Relaxed surfaces of SiLiNiCu (F-43m)

Miller indices refer to the conventional cell with roughly a = 5.6 Å. A slab's termination, or an adsorbate's site, needn't be the most stable one. Unless it was free, the lattice is the bulk crystal's, which may come from another functional.

A (111) slab (5 Cu, 5 Li, 5 Ni and 5 Si atoms), relaxed in r2SCAN with the first 8 atoms held:
20
Lattice="3.9501 0 0 -1.975 3.4209 0 0 0 29.4599" pbc="T T F"
Si 0 2.281 11.908
Cu 1.975 1.14 12.714
Li 0 0 13.52
Ni 0 2.281 14.327
Si 1.975 1.14 15.133
Cu 0 0 15.939
Li 0 2.281 16.746
Ni 1.975 1.14 17.552
Li 0 2.281 6.892
Ni 1.975 1.14 8.177
Si 0 0 8.517
Cu 0 2.281 9.46
Li 1.975 1.14 10.4
Ni 0 0 11.045
Si 0 0 18.399
Cu 0 2.281 19.134
Li 1.975 1.14 19.921
Ni 0 0 21.037
Si 0 2.281 21.541
Cu 1.975 1.14 22.195

A (110) slab (7 Cu, 7 Li, 7 Ni and 7 Si atoms), relaxed in r2SCAN:
28
Lattice="3.9501 0 0 0 5.5863 0 0 0 25.9903" pbc="T T F"
Li 0 2.75 6.537
Si 0 0.053 7.081
Cu 1.975 4.334 7.209
Ni 1.975 1.252 7.283
Ni 0 4.155 8.94
Cu 0 1.436 9.011
Si 1.975 2.798 9.006
Li 1.975 5.577 9.199
Ni 1.975 1.413 11.045
Li 0 2.805 10.99
Cu 1.975 4.162 11.047
Si 0 5.578 11.009
Cu 0 1.4 12.995
Si 1.975 2.791 12.995
Ni 0 4.185 12.995
Li 1.975 5.583 12.995
Ni 1.975 1.413 14.946
Cu 1.975 4.162 14.943
Li 0 2.805 15
Si 0 5.578 14.982
Li 1.975 5.577 16.791
Cu 0 1.436 16.979
Si 1.975 2.798 16.984
Ni 0 4.155 17.05
Ni 1.975 1.252 18.708
Cu 1.975 4.334 18.781
Si 0 0.053 18.91
Li 0 2.75 19.454

A (331) slab (8 Cu, 8 Li, 8 Ni and 8 Si atoms), relaxed in r2SCAN with the first 12 atoms held:
32
Lattice="3.9501 0 0 1.975 8.609 0 0 0 24.0722" pbc="T T F"
Si 3.95 6.343 10.274
Cu 1.975 4.984 10.594
Li 3.95 3.625 10.915
Ni 1.975 2.266 11.235
Si 3.95 0.906 11.556
Cu 3.95 8.156 11.876
Li 1.975 6.797 12.196
Ni 3.95 5.437 12.517
Si 1.975 4.078 12.837
Cu 3.95 2.719 13.157
Li 1.975 1.359 13.478
Ni 0 0 13.798
Li 3.95 2.798 6.9
Ni 1.975 1.203 7.679
Si 3.95 0.032 7.763
Li 1.975 5.748 7.807
Cu 3.95 7.349 8.152
Si 1.975 3.244 8.83
Ni 3.95 4.536 8.869
Cu 3.95 1.884 9.278
Li 1.975 0.465 9.777
Ni 1.975 7.625 9.912
Si 3.95 7.257 14.128
Cu 1.975 5.946 14.418
Li 3.95 4.469 14.642
Si 3.95 1.801 15.387
Ni 1.975 3.048 15.37
Cu 1.975 0.472 15.597
Ni 3.95 6.199 16.17
Si 1.975 5.063 16.61
Li 1.975 7.765 16.608
Cu 3.95 3.766 16.812

A (210) slab (18 Cu, 18 Li, 18 Ni and 18 Si atoms), relaxed in r2SCAN:
72
Lattice="5.5863 0 0 0 12.4913 0 0 0 25.3821" pbc="T T F"
Li 2.81 3.919 6.698
Si 5.585 3.592 7.199
Li 2.874 12.191 7.573
Li 5.563 6.252 7.674
Cu 1.368 1.861 7.827
Ni 4.26 1.907 7.892
Cu 3.999 8.362 7.897
Ni 1.467 8.247 7.987
Si 5.547 0.01 8.341
Si 2.739 6.371 8.315
Ni 1.411 4.429 8.848
Cu 4.16 4.463 8.869
Cu 1.354 10.625 8.943
Ni 4.287 10.638 9.043
Si 2.808 2.567 9.562
Si 5.574 8.759 9.606
Li 0.013 2.55 9.672
Li 2.779 8.788 9.768
Ni 1.491 0.576 10.051
Cu 4.122 0.595 10.129
Ni 4.235 6.829 10.147
Cu 1.323 6.829 10.168
Li 2.785 5.008 10.787
Si 5.578 4.963 10.794
Si 2.798 11.202 10.793
Li 0.031 11.296 10.853
Cu 1.415 3.143 11.483
Ni 4.179 3.133 11.492
Ni 1.366 9.403 11.527
Cu 4.233 9.401 11.522
Si 0.015 1.227 11.976
Li 2.786 1.236 12.021
Si 2.791 7.485 12.031
Li 5.585 7.482 12.055
Ni 1.404 5.621 12.691
Cu 4.176 5.621 12.691
Cu 1.427 11.867 12.691
Ni 4.186 11.867 12.691
Li 5.585 3.76 13.327
Si 2.791 3.757 13.352
Si 0.015 10.015 13.406
Li 2.786 10.006 13.361
Ni 1.366 1.84 13.855
Cu 4.233 1.841 13.86
Cu 1.415 8.099 13.899
Ni 4.179 8.109 13.89
Li 0.031 12.437 14.529
Si 2.798 0.04 14.589
Li 2.785 6.234 14.595
Si 5.578 6.279 14.588
Cu 1.323 4.413 15.214
Ni 4.235 4.413 15.236
Cu 4.122 10.648 15.253
Ni 1.491 10.667 15.331
Li 2.779 2.454 15.614
Li 0.013 8.692 15.71
Si 5.574 2.484 15.776
Si 2.808 8.676 15.82
Ni 4.287 0.605 16.339
Cu 1.354 0.617 16.439
Ni 1.411 6.814 16.534
Cu 4.16 6.78 16.513
Si 5.547 11.232 17.041
Si 2.739 4.871 17.067
Ni 1.467 2.995 17.395
Cu 3.999 2.88 17.485
Ni 4.26 9.335 17.49
Cu 1.368 9.381 17.555
Li 5.563 4.99 17.708
Li 2.874 11.543 17.809
Si 5.585 7.65 18.183
Li 2.81 7.323 18.684

A (110) slab (4 Cu, 4 Li, 4 Ni and 4 Si atoms), relaxed in RPBE:
16
Lattice="4.0319 0 0 0 5.7019 0 0 0 20.1878" pbc="T T F"
Li 0 2.798 6.531
Si 0 0.06 7.022
Cu 2.016 4.437 7.186
Ni 2.016 1.269 7.267
Ni 0 4.217 8.865
Cu 0 1.462 8.969
Si 2.016 2.854 9.048
Li 2.016 0.009 9.285
Li 0 2.86 10.903
Si 0 0.003 11.139
Cu 2.016 4.313 11.219
Ni 2.016 1.366 11.323
Ni 0 4.12 12.921
Cu 0 1.586 13.002
Si 2.016 2.911 13.165
Li 2.016 5.649 13.657

A (110) slab with H added as an adsorbate (8 Cu, 1 H, 8 Li, 8 Ni and 8 Si atoms), relaxed in RPBE with the first 16 atoms held:
33
Lattice="4.0319 5.7019 0 -4.0319 5.7019 0 0 0 20.1878" pbc="T T F"
Li 0 2.798 5.281
Li 0 8.5 5.281
Si 0 0.06 5.772
Si 0 5.762 5.772
Cu -2.016 4.437 5.936
Cu 2.016 4.437 5.936
Ni -2.016 6.971 6.017
Ni 2.016 6.971 6.017
Ni 0 4.217 7.615
Ni 0 9.919 7.615
Cu 0 1.462 7.719
Cu 0 7.164 7.719
Si -2.016 2.854 7.798
Si 2.016 2.854 7.798
Li -2.016 5.711 8.035
Li 2.016 5.711 8.035
Li -0.285 2.858 9.753
Si 0.013 5.676 9.766
Li 0.289 8.46 9.75
Cu 2.009 4.122 9.908
Si 4.017 5.688 9.851
Ni -2.019 7.222 9.95
Cu -2.02 4.686 10.359
Ni 2.016 6.592 10.552
Ni -0.059 9.763 11.705
Cu 0.037 1.591 11.819
Ni 0.04 4.26 11.828
Cu -0.078 7.111 11.938
Si 1.994 8.563 11.865
Si 2.001 2.878 11.97
Li -2.074 5.578 12.793
H -0.073 5.586 12.879
Li 2.012 5.555 12.893

A (110) slab with H added as an adsorbate (8 Cu, 1 H, 8 Li, 8 Ni and 8 Si atoms), relaxed in RPBE with the first 16 atoms held:
33
Lattice="4.0319 5.7019 0 -4.0319 5.7019 0 0 0 20.1878" pbc="T T F"
Li 0 2.798 5.281
Li 0 8.5 5.281
Si 0 0.06 5.772
Si 0 5.762 5.772
Cu -2.016 4.437 5.936
Cu 2.016 4.437 5.936
Ni -2.016 6.971 6.017
Ni 2.016 6.971 6.017
Ni 0 4.217 7.615
Ni 0 9.919 7.615
Cu 0 1.462 7.719
Cu 0 7.164 7.719
Si -2.016 2.854 7.798
Si 2.016 2.854 7.798
Li -2.016 5.711 8.035
Li 2.016 5.711 8.035
Li 0.332 8.504 9.733
Li -0.314 2.727 9.791
Si 0.014 5.726 9.824
Si 4.017 5.692 9.839
Cu 2.004 4.106 9.879
Ni -1.996 7.24 9.924
Cu -2.019 4.681 10.342
Ni 2.033 6.495 10.73
Ni 0.066 4.188 11.671
Ni -0.087 9.851 11.725
Cu -0.056 7.255 11.815
Si -2.019 2.887 11.89
Cu 0.011 1.451 12.011
Si 1.972 2.842 11.985
Li -2.011 5.583 12.75
Li 1.985 5.478 13.004
H -2.845 7.316 13.142

A (110) slab (8 Cu, 8 Li, 8 Ni and 8 Si atoms), relaxed in RPBE with the first 16 atoms held:
32
Lattice="4.0319 5.7019 0 -4.0319 5.7019 0 0 0 20.1878" pbc="T T F"
Li 0 2.798 5.281
Li 0 8.5 5.281
Si 0 0.06 5.772
Si 0 5.762 5.772
Cu -2.016 4.437 5.936
Cu 2.016 4.437 5.936
Ni -2.016 6.971 6.017
Ni 2.016 6.971 6.017
Ni 0 4.217 7.615
Ni 0 9.919 7.615
Cu 0 1.462 7.719
Cu 0 7.164 7.719
Si -2.016 2.854 7.798
Si 2.016 2.854 7.798
Li -2.016 5.711 8.035
Li 2.016 5.711 8.035
Li 0.328 2.765 9.744
Li -0.308 8.47 9.742
Si -4.01 5.697 9.832
Si -0.006 5.697 9.832
Cu -2 4.08 9.878
Ni 2.026 7.203 9.991
Cu 2.024 4.641 10.303
Ni -2.008 6.461 10.755
Ni -0.057 4.165 11.697
Ni 0.074 9.866 11.698
Cu -0.048 1.548 11.875
Si 2.025 2.874 11.881
Cu 0.067 7.249 11.871
Si -2.007 2.897 11.993
Li 2.026 5.596 12.685
Li -2.005 5.485 13.03
